Relaxed point defects in Li2NiSiO4 (Pmn21)

Each is one defect in a periodic cell, named by the atoms that it adds and removes. Nearby atoms may have rearranged, and its site needn't be the most stable one. Unless it was free, the lattice is the bulk crystal's, which may come from another functional.

One O vacancy (Li32Ni16O63Si16), relaxed in r2SCAN:
127
Lattice="0 -10.5306 0 -12.5676 0 0 18.8514 15.7958 -9.6165" pbc="T T T"
Si 12.567 8.766 -9.561
Li 7.855 11.425 -9.603
Li 10.997 11.438 -9.611
Li 14.137 11.439 -9.611
Li 17.279 11.425 -9.603
Si 6.284 14.019 -9.564
Si 12.567 14.031 -9.568
Si 6.284 8.631 -9.388
O 6.284 3.496 -7.928
O 12.567 3.505 -7.931
O 12.568 8.765 -7.924
O 3.144 3.344 -7.681
O 9.423 3.344 -7.681
O 10.774 6.249 -7.666
O 14.361 6.249 -7.666
O 4.487 6.29 -7.691
O 8.081 6.289 -7.691
O 3.106 8.6 -7.658
O 9.462 8.6 -7.656
O 4.48 11.534 -7.657
O 8.088 11.534 -7.656
O 10.77 11.533 -7.655
O 14.365 11.533 -7.655
Ni 6.284 7.15 -7.457
Ni 6.284 1.666 -7.236
Ni 12.567 1.672 -7.225
Li 1.566 4.366 -7.208
Li 4.738 4.404 -7.219
Li 7.83 4.403 -7.218
Li 11.001 4.366 -7.207
Ni 12.568 6.923 -7.237
Si 3.137 7.035 -7.159
Si 9.431 7.034 -7.158
Li 11.019 9.639 -7.203
Li 14.117 9.639 -7.203
Li 4.624 9.663 -7.243
Li 7.944 9.663 -7.241
Si 3.138 1.795 -7.149
Si 9.429 1.794 -7.149
O 3.139 1.799 -5.513
O 9.429 1.8 -5.513
O 3.137 7.032 -5.521
O 9.43 7.031 -5.52
O 6.284 7.266 -5.423
O -1.342 -0.977 -5.253
O 1.342 -0.977 -5.254
O 4.936 -0.951 -5.314
O 7.632 -0.951 -5.313
O 0 1.953 -5.251
O 6.284 1.954 -5.269
O -1.342 4.289 -5.253
O 1.341 4.289 -5.253
O 4.94 4.293 -5.258
O 7.628 4.292 -5.258
O 0 7.211 -5.264
Ni 3.145 -1.653 -4.85
Ni 9.423 -1.654 -4.851
Li 4.743 6.198 -4.873
Li 7.824 6.197 -4.873
Si 6.284 -1.747 -4.822
Li -1.579 0.916 -4.806
Li 1.579 0.916 -4.806
Li 4.706 0.928 -4.817
Li 7.861 0.928 -4.817
Si 6.284 3.511 -4.75
Ni 3.142 3.637 -4.815
Ni 9.425 3.637 -4.814
Li -1.574 6.171 -4.798
Li 1.574 6.171 -4.799
Si 0 -1.764 -4.744
Si 0 3.512 -4.733
O -6.284 -1.781 -3.182
O 0 -1.775 -3.108
O -6.284 3.502 -3.113
O 0 3.506 -3.094
O -4.493 -4.278 -2.881
O 4.492 -4.279 -2.881
O -3.14 -1.953 -2.879
O 3.14 -1.953 -2.879
O -4.488 0.987 -2.867
O -1.807 0.978 -2.861
O 1.807 0.978 -2.86
O 4.488 0.987 -2.868
O -1.799 -4.305 -2.837
O 1.798 -4.305 -2.837
O -3.132 3.328 -2.84
O 3.132 3.327 -2.842
Ni 0 1.64 -2.463
Li -4.716 -6.165 -2.408
Li 4.715 -6.166 -2.407
Ni -6.284 -3.604 -2.442
Ni 0 -3.618 -2.431
Si -3.147 -3.51 -2.354
Si 3.147 -3.509 -2.354
Li -4.722 -0.914 -2.43
Li -1.571 -0.912 -2.41
Li 1.571 -0.912 -2.41
Li 4.722 -0.914 -2.429
Ni -6.284 1.658 -2.438
Li -1.547 -6.195 -2.327
Li 1.547 -6.195 -2.328
Si -3.145 1.762 -2.344
Si 3.145 1.762 -2.345
O -9.415 -8.775 -0.708
O -3.153 -8.777 -0.708
O -9.418 -3.507 -0.716
O -3.151 -3.507 -0.716
O 0 -8.651 -0.496
O -6.284 -8.586 -0.465
O -7.627 -6.246 -0.455
O -4.943 -6.245 -0.456
O -6.284 -3.321 -0.472
O 0 -3.338 -0.458
O -11.222 -1.003 -0.463
O -7.625 -0.986 -0.472
O -4.943 -0.987 -0.472
O -1.346 -1.003 -0.462
O -11.244 -6.307 -0.278
O -1.326 -6.308 -0.276
Li -10.98 -9.651 -0.012
Li -1.587 -9.651 -0.012
Li -7.851 -9.631 0
Li -4.717 -9.632 -0.001
Ni -9.409 -6.937 -0.015
Ni -3.162 -6.938 -0.017
Ni -9.422 -1.66 -0.039
Ni -3.146 -1.66 -0.039
